Relaxed structures: Pnma ZrGe(110) on Fm-3m MgSe(100)

2 cells of ZrGe(110) on 6 of MgSe(100), with [001] along [001]; the film is strained by +1.1% and +1.0% in the plane and −0.3% along its normal. The learned potential PET-MAD placed the film on the substrate, for up to three pairs of terminations. DFT then relaxed up to 6 Å on each side of the interface, with the rest of the substrate held and the rest of the film rigid, and the same atoms of each slab alone.

The interface (28 Ge, 42 Mg, 42 Se and 28 Zr atoms), relaxed in r2SCAN+rVV10:
140
Lattice="3.8544 3.8544 0 -11.5633 11.5633 0 0 0 43.2" pbc="T T F"
Se -1.921 5.774 6.805
Se 1.934 5.774 6.805
Se -5.775 9.629 6.805
Se -1.921 9.629 6.805
Se -9.63 13.483 6.805
Se -5.775 13.483 6.805
Mg -3.849 3.851 7.018
Mg 0.005 3.851 7.018
Mg -7.704 7.705 7.018
Mg -3.849 7.705 7.018
Mg -11.558 11.559 7.018
Mg -7.704 11.559 7.018
Mg -1.926 1.928 9.542
Mg 1.928 1.928 9.542
Mg -5.781 5.783 9.542
Mg -1.926 5.783 9.542
Mg -9.635 9.637 9.542
Mg -5.781 9.637 9.542
Se -0.002 3.852 9.648
Se 3.853 3.852 9.648
Se -3.856 7.706 9.648
Se -0.002 7.706 9.648
Se -7.71 11.561 9.648
Se -3.856 11.561 9.648
Mg 0 0 12.336
Se -1.927 1.927 12.336
Se 1.927 1.927 12.336
Mg -3.854 3.854 12.336
Mg 0 3.854 12.336
Se -5.782 5.782 12.336
Se -1.927 5.782 12.336
Mg -7.709 7.709 12.336
Mg -3.854 7.709 12.336
Se -9.636 9.636 12.336
Se -5.782 9.636 12.336
Mg -7.709 11.563 12.336
Se 0 0 15.062
Mg -1.927 1.927 15.062
Mg 1.927 1.927 15.062
Se -3.854 3.854 15.062
Se 0 3.854 15.062
Mg -5.782 5.782 15.062
Mg -1.927 5.782 15.062
Se -7.709 7.709 15.062
Se -3.854 7.709 15.062
Mg -9.636 9.636 15.062
Mg -5.782 9.636 15.062
Se -7.709 11.563 15.062
Mg 0 0 17.787
Se -1.927 1.927 17.787
Se 1.927 1.927 17.787
Mg -3.854 3.854 17.787
Mg 0 3.854 17.787
Se -5.782 5.782 17.787
Se -1.927 5.782 17.787
Mg -7.709 7.709 17.787
Mg -3.854 7.709 17.787
Se -9.636 9.636 17.787
Se -5.782 9.636 17.787
Mg -7.709 11.563 17.787
Mg -1.835 2.019 20.497
Mg 1.965 1.965 20.538
Se -3.826 3.829 20.502
Se 0.092 3.923 20.46
Mg -1.931 5.773 20.501
Se -3.875 7.67 20.531
Mg -5.841 9.544 20.493
Se -3.942 11.515 20.485
Se -11.512 11.591 20.531
Se -7.71 11.559 20.549
Mg -9.629 9.63 20.556
Mg -1.943 9.597 20.561
Mg 0.317 4.041 23.108
Mg -3.93 11.297 23.145
Se 2.008 2.062 23.236
Se -1.82 5.727 23.198
Mg -0.067 7.764 23.203
Se -5.909 9.457 23.179
Se -1.976 9.55 23.214
Mg -11.422 11.646 23.241
Mg -7.738 11.725 23.239
Se -1.652 2.119 23.263
Mg -3.86 7.579 23.421
Se -9.611 9.646 23.455
Zr -1.731 3.948 25.571
Zr -7.346 9.641 25.559
Ge 0.835 5.178 25.815
Ge -4.658 10.973 25.867
Ge -3.422 5.995 26.108
Ge -8.967 11.719 26.153
Zr -6.56 12.979 26.57
Zr -0.943 7.17 26.698
Zr 1.627 2.631 27.095
Zr -4.137 8.456 27.217
Ge -11.348 11.669 27.195
Ge -5.58 5.916 27.384
Ge -0.376 4.418 27.887
Ge -6.067 10.287 27.895
Zr -1.593 1.953 28.256
Zr -7.306 7.853 28.337
Zr -2.871 5.263 28.824
Zr -8.592 11.075 28.825
Ge -6.014 12.516 29.222
Ge -0.243 6.676 29.258
Ge 1.151 1.438 29.542
Ge -4.621 7.239 29.603
Zr -2.181 8.528 30.009
Zr -7.969 14.314 29.965
Zr 0.352 3.96 30.493
Zr -5.432 9.773 30.51
Ge -1.083 1.382 30.944
Ge -6.864 7.164 30.944
Ge -1.626 5.777 31.276
Ge -7.408 11.559 31.276
Zr -2.89 3.357 31.68
Zr -8.671 9.139 31.68
Zr -4.108 6.583 32.222
Zr -9.89 12.365 32.222
Ge -1.537 8.005 32.649
Ge -7.319 13.786 32.649
Ge -0.119 2.782 32.913
Ge -5.901 8.564 32.913
Zr 2.298 4.01 33.389
Zr -3.484 9.791 33.389
Zr -0.957 5.274 33.906
Zr -6.738 11.056 33.906
Ge -2.361 2.69 34.268
Ge -8.143 8.472 34.268
Ge -2.858 7.06 34.885
Ge -8.64 12.842 34.885
Zr -4.173 4.631 35.061
Zr -9.955 10.413 35.061
Zr 0.343 2.069 35.468
Zr -5.438 7.851 35.468
Ge 2.947 3.502 36.17
Ge -2.835 9.284 36.17
Ge -1.629 3.864 36.443
Ge -7.411 9.646 36.443
Zr 0.9 5.19 36.48
Zr -4.882 10.971 36.48

The strained slab of Pnma ZrGe(110) alone (28 Ge and 28 Zr atoms), relaxed in r2SCAN+rVV10:
56
Lattice="3.8544 3.8544 0 -11.5633 11.5633 0 0 0 24" pbc="T T F"
Zr -1.608 3.882 6.609
Ge 0.946 5.17 6.649
Zr -7.39 9.664 6.609
Ge -4.835 10.951 6.649
Ge -3.27 5.918 6.934
Ge -9.052 11.699 6.934
Zr -0.855 7.134 7.622
Zr -6.637 12.915 7.622
Zr 1.696 2.646 8.043
Zr -4.086 8.428 8.043
Ge -5.506 5.879 8.229
Ge -11.287 11.66 8.229
Ge -0.229 4.466 8.814
Ge -6.01 10.247 8.814
Zr -1.502 2.02 9.183
Zr -7.283 7.802 9.183
Zr -2.786 5.252 9.707
Zr -8.567 11.034 9.706
Ge -0.181 6.68 10.177
Ge -5.963 12.462 10.177
Ge 1.211 1.413 10.459
Ge -4.571 7.195 10.459
Zr -2.145 8.495 10.898
Zr -7.927 14.276 10.898
Zr 0.41 3.938 11.407
Zr -5.372 9.719 11.408
Ge -1.025 1.348 11.841
Ge -6.807 7.13 11.841
Ge -1.569 5.743 12.174
Ge -7.35 11.524 12.174
Zr -2.832 3.323 12.578
Zr -8.614 9.104 12.578
Zr -4.05 6.549 13.119
Zr -9.832 12.331 13.119
Ge -1.479 7.97 13.547
Ge -7.261 13.752 13.547
Ge -0.061 2.748 13.811
Ge -5.843 8.53 13.811
Zr 2.355 3.975 14.287
Zr -3.426 9.757 14.287
Zr -0.899 5.24 14.804
Zr -6.68 11.022 14.804
Ge -2.303 2.656 15.165
Ge -8.085 8.437 15.165
Ge -2.801 7.026 15.782
Ge -8.582 12.807 15.782
Zr -4.116 4.597 15.958
Zr -9.898 10.379 15.958
Zr 0.401 2.035 16.366
Zr -5.381 7.817 16.366
Ge 3.004 3.468 17.067
Ge -2.777 9.249 17.067
Ge -1.572 3.83 17.341
Ge -7.353 9.611 17.341
Zr 0.957 5.156 17.377
Zr -4.824 10.937 17.377

The interface (28 Ge, 42 Mg, 42 Se and 28 Zr atoms), relaxed in r2SCAN+rVV10:
140
Lattice="3.8544 3.8544 0 -11.5633 11.5633 0 0 0 43.2" pbc="T T F"
Se -1.921 5.774 6.589
Se 1.934 5.774 6.589
Se -5.775 9.629 6.589
Se -1.921 9.629 6.589
Se -9.63 13.483 6.589
Se -5.775 13.483 6.589
Mg -3.849 3.851 6.802
Mg 0.005 3.851 6.802
Mg -7.704 7.705 6.802
Mg -3.849 7.705 6.802
Mg -11.558 11.559 6.802
Mg -7.704 11.559 6.802
Mg -1.926 1.928 9.326
Mg 1.928 1.928 9.326
Mg -5.781 5.783 9.326
Mg -1.926 5.783 9.326
Mg -9.635 9.637 9.326
Mg -5.781 9.637 9.326
Se -0.002 3.852 9.432
Se 3.853 3.852 9.432
Se -3.856 7.706 9.432
Se -0.002 7.706 9.432
Se -7.71 11.561 9.432
Se -3.856 11.561 9.432
Mg 0 0 12.12
Se -1.927 1.927 12.12
Se 1.927 1.927 12.12
Mg -3.854 3.854 12.12
Mg 0 3.854 12.12
Se -5.782 5.782 12.12
Se -1.927 5.782 12.12
Mg -7.709 7.709 12.12
Mg -3.854 7.709 12.12
Se -9.636 9.636 12.12
Se -5.782 9.636 12.12
Mg -7.709 11.563 12.12
Se 0 0 14.846
Mg -1.927 1.927 14.846
Mg 1.927 1.927 14.846
Se -3.854 3.854 14.846
Se 0 3.854 14.846
Mg -5.782 5.782 14.846
Mg -1.927 5.782 14.846
Se -7.709 7.709 14.846
Se -3.854 7.709 14.846
Mg -9.636 9.636 14.846
Mg -5.782 9.636 14.846
Se -7.709 11.563 14.846
Mg 0 0 17.571
Se -1.927 1.927 17.571
Se 1.927 1.927 17.571
Mg -3.854 3.854 17.571
Mg 0 3.854 17.571
Se -5.782 5.782 17.571
Se -1.927 5.782 17.571
Mg -7.709 7.709 17.571
Mg -3.854 7.709 17.571
Se -9.636 9.636 17.571
Se -5.782 9.636 17.571
Mg -7.709 11.563 17.571
Mg -5.763 5.857 20.211
Se -3.816 7.762 20.21
Mg 1.877 1.92 20.267
Se -0.025 3.797 20.314
Mg -2.025 5.706 20.288
Se -0.078 7.638 20.253
Se -7.75 7.78 20.336
Mg -9.6 9.739 20.282
Se -7.672 11.664 20.328
Se 3.804 3.854 20.415
Mg 1.86 5.768 20.38
Mg -5.749 9.623 20.353
Se -5.718 5.962 22.786
Mg -0.284 7.543 22.934
Mg -3.742 7.793 22.859
Mg -0.179 3.833 22.999
Se -2.128 5.566 23.031
Se -9.513 9.85 22.975
Mg -7.479 11.569 22.959
Se 1.721 5.776 23.085
Mg 3.567 3.913 23.21
Mg -7.674 7.745 23.171
Se -5.651 9.584 23.233
Se 1.695 1.933 23.561
Ge -2.275 7.856 25.264
Ge -6.937 12.266 25.439
Zr -3.807 5.55 25.562
Zr -9.54 11.004 25.616
Zr -4.976 8.545 26.043
Zr 0.776 2.602 26.172
Ge 3.28 4.033 26.301
Ge -2.614 10.151 26.252
Ge -1.098 4.573 26.556
Ge -6.985 10.254 26.801
Zr 1.357 5.886 27.264
Zr -4.604 11.739 27.269
Zr -1.887 7.125 27.805
Zr -7.764 13.008 27.881
Ge -3.348 4.563 28.096
Ge -9.16 10.402 28.244
Ge 1.889 3.256 28.536
Ge -3.843 9.018 28.494
Zr 0.606 0.809 28.941
Zr -5.142 6.584 28.932
Zr -0.637 4.032 29.396
Zr -6.416 9.801 29.465
Ge 1.967 5.473 29.897
Ge -3.817 11.234 29.871
Ge -2.457 5.962 30.221
Ge -8.232 11.764 30.271
Zr -0.026 7.247 30.65
Zr -5.808 13.028 30.65
Zr 2.487 2.718 31.152
Zr -3.294 8.499 31.152
Ge -4.709 5.878 31.586
Ge -10.491 11.66 31.586
Ge 0.506 4.489 31.893
Ge -5.275 10.271 31.893
Zr -0.724 2.055 32.376
Zr -6.505 7.837 32.376
Zr -1.977 5.315 32.86
Zr -7.759 11.096 32.86
Ge 0.573 6.718 33.246
Ge -5.209 12.499 33.246
Ge -3.774 7.311 33.598
Ge -9.556 13.093 33.598
Zr -1.356 8.553 34.04
Zr -7.138 14.334 34.04
Zr 1.249 4.039 34.46
Zr -4.532 9.821 34.46
Ge -0.132 1.478 35.178
Ge -5.914 7.259 35.178
Zr -2.062 3.42 35.549
Zr -7.844 9.202 35.549
Ge -0.595 5.72 35.607
Ge -6.377 11.502 35.607
Zr -3.2 6.447 36.08
Zr -8.981 12.229 36.08
Ge -0.815 7.946 36.729
Ge -6.596 13.728 36.729

The strained slab of Pnma ZrGe(110) alone (28 Ge and 28 Zr atoms), relaxed in r2SCAN+rVV10:
56
Lattice="3.8544 3.8544 0 -11.5633 11.5633 0 0 0 25.6" pbc="T T F"
Ge -2.557 7.827 6.981
Ge -8.338 13.609 6.981
Zr -3.967 5.463 7.613
Zr -9.748 11.245 7.613
Zr 0.641 2.718 8.124
Ge 3.056 4.274 8.102
Zr -5.141 8.5 8.124
Ge -2.726 10.055 8.103
Ge -1.254 4.667 8.512
Ge -7.036 10.449 8.512
Zr 1.202 5.969 9.232
Zr -4.579 11.751 9.232
Zr -1.999 7.227 9.649
Zr -7.781 13.009 9.649
Ge -3.433 4.619 10.093
Ge -9.214 10.401 10.093
Ge 1.848 3.285 10.438
Ge -3.934 9.066 10.438
Zr 0.547 0.836 10.836
Zr -5.234 6.618 10.836
Zr -0.717 4.069 11.318
Zr -6.499 9.851 11.318
Ge 1.904 5.496 11.813
Ge -3.878 11.278 11.813
Ge -2.514 6.028 12.114
Ge -8.296 11.81 12.114
Zr -0.091 7.285 12.548
Zr -5.873 13.067 12.548
Zr 2.422 2.756 13.05
Zr -3.36 8.538 13.05
Ge -4.774 5.916 13.484
Ge -10.556 11.698 13.484
Ge 0.441 4.527 13.791
Ge -5.341 10.309 13.791
Zr -0.789 2.094 14.274
Zr -6.571 7.875 14.274
Zr -2.042 5.353 14.758
Zr -7.824 11.135 14.758
Ge 0.507 6.756 15.144
Ge -5.274 12.538 15.144
Ge -3.839 7.349 15.495
Ge -9.621 13.131 15.495
Zr -1.422 8.591 15.938
Zr -7.203 14.373 15.938
Zr 1.184 4.077 16.358
Zr -4.598 9.859 16.358
Ge -0.198 1.516 17.076
Ge -5.979 7.298 17.076
Zr -2.128 3.458 17.446
Zr -7.91 9.24 17.446
Ge -0.661 5.758 17.504
Ge -6.443 11.54 17.504
Zr -3.265 6.485 17.977
Zr -9.047 12.267 17.977
Ge -0.88 7.984 18.627
Ge -6.662 13.766 18.627
